Relaxed structures: In0.4375Ga0.5625As/InP on In0.5Al0.5As(001)

Each layer is strained to the substrate's lattice, and an alloy is one quasirandom cell.

A superlattice of the two layers (As24Ga14In34P24), relaxed in r2SCAN:
96
Lattice="8.3099 0 0 0 8.3099 0 0 0 35.0973" pbc="T T T"
Ga 4.172 4.173 0.753
In 8.288 4.17 0.762
Ga 4.173 8.287 0.79
In 8.29 8.293 0.77
As 2.184 4.239 2.175
As 6.12 4.152 2.249
As 2.168 8.224 2.213
As 6.14 0.004 2.286
Ga 6.171 2.095 3.647
Ga 2.133 6.214 3.622
Ga 6.18 6.216 3.626
In 2.126 2.093 3.67
As 8.309 6.149 4.925
As 8.192 2.173 5.044
As 4.159 6.231 5.061
As 4.265 2.075 5.183
Ga 8.265 4.199 6.443
Ga 4.185 4.19 6.471
Ga 4.195 8.27 6.48
In 8.273 8.278 6.47
As 2.079 4.158 7.766
As 2.187 0.003 7.861
As 6.215 4.263 7.885
As 6.124 8.209 7.979
In 2.148 2.107 9.4
In 6.177 2.105 9.406
In 2.136 6.208 9.395
Ga 6.175 6.213 9.395
As 8.204 6.228 10.75
As 0.008 2.08 10.873
As 4.266 6.208 10.965
As 4.163 2.094 11.089
Ga 4.198 4.19 12.42
In 8.272 4.196 12.377
Ga 4.199 8.268 12.39
In 8.274 8.267 12.367
As 2.166 4.268 13.796
As 2.172 8.194 13.781
As 6.147 4.157 13.924
As 6.144 8.306 13.909
In 2.107 2.073 15.233
Ga 6.189 2.074 15.285
Ga 2.117 6.234 15.257
Ga 6.199 6.234 15.286
As 0.009 6.237 16.592
As 4.234 2.075 16.747
As 8.219 2.073 16.665
As 4.15 6.233 16.671
In 8.296 4.176 18.227
In 8.295 8.29 18.228
In 4.167 4.176 18.281
In 4.167 8.287 18.284
P 2.062 4.157 19.715
P 6.246 4.173 19.746
P 2.061 8.307 19.716
P 6.246 8.291 19.747
In 2.07 2.077 21.197
In 6.239 2.077 21.202
In 2.069 6.232 21.204
In 6.24 6.232 21.237
P 0.001 2.077 22.684
P 4.153 2.077 22.672
P 0.008 6.232 22.699
P 4.146 6.232 22.686
In 0.002 0.003 24.165
In 4.152 0.003 24.16
In 0.002 4.151 24.164
In 4.152 4.152 24.159
P 2.076 0.001 25.639
P 6.233 0 25.636
P 2.076 4.153 25.638
P 6.233 4.154 25.635
In 2.073 2.078 27.113
In 6.238 2.078 27.113
In 2.073 6.231 27.114
In 6.238 6.231 27.114
P 0.002 2.079 28.601
P 4.154 2.078 28.572
P 0.001 6.231 28.605
P 4.154 6.231 28.578
In 4.153 0.003 30.043
In 4.153 4.151 30.047
In 0.004 0.002 30.083
In 0.004 4.152 30.089
P 2.1 0.003 31.545
P 6.212 0.011 31.53
P 6.211 4.144 31.538
P 2.102 4.151 31.552
In 2.125 2.073 33.035
In 6.186 2.074 33.03
In 2.126 6.236 33.021
In 6.19 6.236 32.985
P -0.001 2.074 34.43
P 8.295 6.234 34.392
P 4.158 2.068 34.605
P 4.179 6.24 34.568
